Relaxed crystal structures

Na3MoF6 (Fm-3m), relaxed in r2SCAN+U:
{"group": "Fm-3m", "cell": {"a": 8.375}, "sites": [["Na", "8c", 0.25, 0.25, 0.25], ["Na", "4a", 0, 0, 0], ["Mo", "4b", 0.5, 0.5, 0.5], ["F", "24e", 0.2563, 0, 0]]}

Na2AlMoF6 (I4/mmm), relaxed in r2SCAN+U:
{"group": "I4/mmm", "cell": {"a": 6.27, "c": 7.877}, "sites": [["Na", "4d", 0, 0.5, 0.25], ["Al", "2a", 0, 0, 0], ["Mo", "2b", 0, 0, 0.5], ["F", "4e", 0, 0, 0.2307], ["F", "8h", 0.2019, 0.2019, 0]]}

Na2MoSiF6 (Fm-3m), relaxed in r2SCAN+U:
{"group": "Fm-3m", "cell": {"a": 8.874}, "sites": [["Na", "8c", 0.25, 0.25, 0.25], ["Si", "4a", 0, 0, 0], ["Mo", "4b", 0.5, 0.5, 0.5], ["F", "24e", 0.191, 0, 0]]}

Na2MoSiF6 (Fm-3m), relaxed in HSE06:
{"group": "Fm-3m", "cell": {"a": 8.891}, "sites": [["Na", "8c", 0.25, 0.25, 0.25], ["Si", "4a", 0, 0, 0], ["Mo", "4b", 0.5, 0.5, 0.5], ["F", "24e", 0.1905, 0, 0]]}

NaAg2MoF6 (Fm-3m), relaxed in r2SCAN+U:
{"group": "Fm-3m", "cell": {"a": 8.315}, "sites": [["Ag", "8c", 0.25, 0.25, 0.25], ["Na", "4a", 0, 0, 0], ["Mo", "4b", 0.5, 0.5, 0.5], ["F", "24e", 0.2549, 0, 0]]}

Na2SnF6 (C2/m), no spin, relaxed in r2SCAN+U:
{"group": "C2/m", "cell": {"a": 10.771, "b": 6.252, "c": 5.788, "beta": 118.44}, "sites": [["Na", "4i", 0.2479, 0, 0.6426], ["Sn", "2a", 0, 0, 0], ["F", "4i", 0.1416, 0, 0.8799], ["F", "8j", 0.112, 0.2156, 0.2709]]}
